Relaxed structures from a DFT study of interstitial Si in Si (Fd-3m)

They can include metastable forms, forms that only their symmetry keeps from distorting, and reference structures, such as a clean host or a free molecule. Many lattices were held, and may come from another functional. Learned potentials proposed many of the starting structures, and made any amorphous part.

A supercell with the defect (217 Si atoms, charge +1, net moment 1 μB), relaxed in HSE06:
217
Lattice="16.3327 0 0 0 0 16.3327 0 -16.3327 0" pbc="T T T"
Si 0.684 -15.652 0.681
Si 11.568 -15.651 0.679
Si 6.125 -15.65 0.68
Si 3.404 -12.927 0.683
Si 8.845 -12.929 0.678
Si 14.292 -12.928 0.678
Si 0.682 -10.202 0.686
Si 6.124 -10.208 0.681
Si 11.567 -10.209 0.679
Si 3.403 -7.486 0.682
Si 8.844 -7.488 0.682
Si 14.292 -7.489 0.679
Si 0.683 -4.766 0.68
Si 6.119 -4.765 0.686
Si 11.569 -4.767 0.68
Si 3.407 -2.043 0.68
Si 8.845 -2.042 0.678
Si 14.293 -2.044 0.681
Si 4.765 -14.29 2.041
Si 10.206 -14.289 2.038
Si 15.654 -14.288 2.037
Si 2.043 -11.567 2.042
Si 7.485 -11.569 2.04
Si 12.932 -11.564 2.033
Si 4.764 -8.847 2.041
Si 10.207 -8.848 2.04
Si 15.654 -8.844 2.044
Si 2.043 -6.125 2.043
Si 7.484 -6.126 2.042
Si 12.93 -6.13 2.037
Si 4.761 -3.404 2.044
Si 10.204 -3.405 2.037
Si 15.655 -3.405 2.039
Si 2.046 -0.682 2.039
Si 7.479 -0.682 2.033
Si 12.929 -0.68 2.036
Si 3.406 -15.653 3.399
Si 14.291 -15.65 3.392
Si 8.83 -15.646 3.387
Si 0.683 -12.93 3.401
Si 6.122 -12.927 3.401
Si 11.564 -12.915 3.389
Si 3.403 -10.206 3.403
Si 8.844 -10.206 3.4
Si 14.292 -10.21 3.398
Si 0.682 -7.485 3.404
Si 6.123 -7.485 3.403
Si 11.57 -7.49 3.398
Si 3.401 -4.764 3.405
Si 8.847 -4.766 3.4
Si 14.296 -4.774 3.394
Si 0.689 -2.047 3.396
Si 6.125 -2.043 3.399
Si 11.566 -2.042 3.391
Si 12.938 -14.266 4.735
Si 12.922 -3.417 4.739
Si 10.179 -0.69 4.732
Si 15.663 -0.674 4.742
Si 2.047 -14.29 4.758
Si 7.481 -14.289 4.761
Si 4.763 -11.567 4.762
Si 10.205 -11.564 4.761
Si 15.655 -11.569 4.76
Si 12.93 -8.852 4.757
Si 2.042 -8.846 4.763
Si 7.483 -8.846 4.762
Si 4.762 -6.125 4.763
Si 10.206 -6.131 4.757
Si 15.655 -6.126 4.763
Si 2.04 -3.407 4.766
Si 7.484 -3.407 4.758
Si 4.767 -0.682 4.759
Si 11.478 -15.565 6.037
Si 0.691 -15.659 6.114
Si 6.124 -15.652 6.121
Si 3.405 -12.93 6.123
Si 8.83 -12.913 6.118
Si 14.289 -12.924 6.122
Si 0.683 -10.209 6.122
Si 6.119 -10.202 6.123
Si 11.569 -10.207 6.121
Si 3.402 -7.485 6.124
Si 8.847 -7.488 6.123
Si 14.296 -7.495 6.114
Si 0.68 -4.767 6.125
Si 6.126 -4.766 6.122
Si 11.575 -4.776 6.111
Si 3.409 -2.047 6.116
Si 8.837 -2.041 6.118
Si 14.287 -2.04 6.077
Si 12.86 -0.615 7.34
Si 4.768 -14.288 7.484
Si 10.178 -14.262 7.492
Si 15.673 -14.284 7.465
Si 2.046 -11.569 7.483
Si 7.476 -11.559 7.485
Si 12.931 -11.565 7.484
Si 10.205 -8.851 7.484
Si 4.761 -8.844 7.484
Si 15.655 -8.85 7.483
Si 2.042 -6.126 7.482
Si 7.485 -6.128 7.482
Si 12.923 -6.148 7.471
Si 4.766 -3.405 7.483
Si 10.198 -3.425 7.459
Si 15.633 -3.384 7.505
Si 2.063 -0.674 7.474
Si 7.482 -0.682 7.483
Si 3.413 -15.65 8.847
Si 8.837 -15.651 8.842
Si 0.684 -12.924 8.848
Si 6.127 -12.928 8.846
Si 11.567 -12.921 8.842
Si 3.407 -10.21 8.846
Si 8.845 -10.21 8.846
Si 14.293 -10.208 8.845
Si 0.691 -7.495 8.841
Si 6.127 -7.489 8.846
Si 11.567 -7.496 8.846
Si 3.412 -4.774 8.841
Si 8.841 -4.766 8.846
Si 14.29 -4.814 8.848
Si 6.124 -2.043 8.845
Si 14.282 -15.611 8.856
Si 0.729 -2.041 8.851
Si 11.528 -2.036 8.851
Si 14.024 -1.762 9.115
Si 2.07 -14.266 10.199
Si 7.485 -14.289 10.209
Si 12.914 -14.276 10.225
Si 4.772 -11.564 10.206
Si 10.205 -11.568 10.209
Si 15.654 -11.565 10.207
Si 2.048 -8.851 10.208
Si 7.481 -8.854 10.206
Si 12.93 -8.852 10.208
Si 10.184 -6.151 10.198
Si 4.768 -6.13 10.208
Si 15.667 -6.148 10.215
Si 2.066 -3.417 10.215
Si 7.483 -3.404 10.206
Si 4.769 -0.68 10.208
Si 10.195 -0.665 10.221
Si 12.869 -3.542 10.269
Si 15.799 -0.615 10.277
Si 6.127 -15.651 11.57
Si 11.567 -15.65 11.571
Si 3.416 -12.915 11.574
Si 8.846 -12.93 11.569
Si 14.296 -12.92 11.571
Si 0.684 -10.207 11.569
Si 6.126 -10.209 11.571
Si 11.568 -10.21 11.57
Si 3.407 -7.49 11.568
Si 8.833 -7.499 11.573
Si 14.292 -7.496 11.571
Si 0.694 -4.776 11.562
Si 6.125 -4.767 11.569
Si 3.414 -2.042 11.571
Si 8.838 -2.044 11.569
Si 14.287 -2.036 11.61
Si 0.768 -15.565 11.66
Si 11.485 -4.844 11.653
Si 4.768 -14.289 12.932
Si 10.205 -14.288 12.933
Si 2.044 -11.564 12.932
Si 7.486 -11.569 12.93
Si 12.928 -11.568 12.933
Si 10.207 -8.85 12.931
Si 15.654 -8.851 12.933
Si 4.765 -8.848 12.931
Si 2.048 -6.131 12.932
Si 7.482 -6.127 12.932
Si 4.769 -3.405 12.933
Si 15.679 -3.425 12.939
Si 7.485 -0.678 12.932
Si 12.917 -0.665 12.943
Si 15.646 -14.262 12.96
Si 12.94 -6.151 12.954
Si 10.18 -3.394 12.958
Si 2.073 -0.69 12.959
Si 8.846 -15.651 14.291
Si 14.296 -15.651 14.301
Si 3.418 -15.646 14.308
Si 0.688 -12.913 14.308
Si 6.127 -12.929 14.292
Si 11.568 -12.93 14.292
Si 3.405 -10.206 14.294
Si 8.846 -10.21 14.292
Si 14.292 -10.21 14.293
Si 0.683 -7.488 14.291
Si 6.123 -7.488 14.293
Si 11.564 -7.499 14.305
Si 3.405 -4.766 14.291
Si 8.831 -4.77 14.307
Si 14.292 -4.766 14.297
Si 0.687 -2.04 14.301
Si 6.127 -2.042 14.293
Si 11.569 -2.044 14.3
Si 2.044 -14.289 15.657
Si 7.486 -14.291 15.652
Si 12.928 -14.289 15.653
Si 4.765 -11.569 15.653
Si 10.208 -11.569 15.651
Si 15.653 -11.559 15.662
Si 12.932 -8.854 15.657
Si 2.043 -8.846 15.654
Si 7.486 -8.848 15.652
Si 4.764 -6.126 15.654
Si 10.206 -6.127 15.656
Si 15.656 -6.128 15.653
Si 2.047 -3.407 15.654
Si 7.477 -3.404 15.661
Si 12.932 -3.404 15.655
Si 4.772 -0.682 15.659
Si 10.206 -0.678 15.653
Si 15.655 -0.682 15.657
